Relaxed structures from a DFT study of the aqueous cleavage of the Nb-N bond of NbO(OH)2-NHNbO(OH)2 (a cluster model of the oxidised surface of a nitride of Nb) by water; 3 further explicit waters, hydrolysis

They can include metastable forms and fragments. Learned potentials proposed many of the starting structures.

The reactants' complex (13 H, 1 N, 2 Nb and 10 O atoms, singlet), relaxed in B3LYP-D4 in a continuum of water:
26
pbc="F F F"
O 0.551 -2.593 -2.245
Nb 0.317 -1.923 -0.659
O 1.042 -3.321 0.501
O -1.507 -2.359 0.144
N -1.002 -0.192 -1.289
Nb -1.309 1.514 0.025
O -2.438 -0.149 0.968
O -0.585 1.811 1.814
O -0.03 2.444 -1.025
O 1.894 0.684 1.985
O -2.747 2.427 -0.277
O 2.301 1.5 -1.942
O 1.696 -0.6 -0.37
H 0.912 -3.314 1.462
H -1.543 -3.149 0.704
H -0.583 0.167 -2.153
H -2.551 -0.086 1.929
H 2.573 1.374 1.951
H -2.132 -1.101 0.748
H 0.859 2.15 -1.373
H -1.904 -0.594 -1.569
H -1.037 2.34 2.49
H 2.241 1.284 -2.885
H 2.166 0.642 -1.465
H 1.034 1.167 2.025
H 1.781 -0.123 0.505

The products' complex (13 H, 1 N, 2 Nb and 10 O atoms, singlet), relaxed in B3LYP-D4 in a continuum of water:
26
pbc="F F F"
O -2.445 -0.43 -2.925
Nb -1.489 -0.434 -1.477
O -1.996 1.015 -0.322
O -2.289 -1.822 -0.299
N -0.015 1.123 -2.333
Nb 1.509 1.154 1.389
O 1.431 3.079 1.502
O -0.376 0.896 1.875
O 2.576 0.665 2.666
O -0.998 -1.792 2.083
O 2.314 1.13 -0.398
O 1.317 -1.073 0.828
O 0.174 -1.523 -1.589
H -1.442 1.116 0.498
H -2.567 -2.68 -0.654
H 0.788 1.244 -1.697
H -0.447 2.042 -2.461
H -1.33 -2.406 2.753
H 1.868 3.616 2.18
H -1.558 -1.913 1.271
H 0.37 0.848 -3.241
H -0.697 0.007 2.147
H 1.016 -1.241 -0.104
H 0.64 -1.532 1.381
H 2.903 0.42 -0.695
H 0.743 -1.51 -2.374
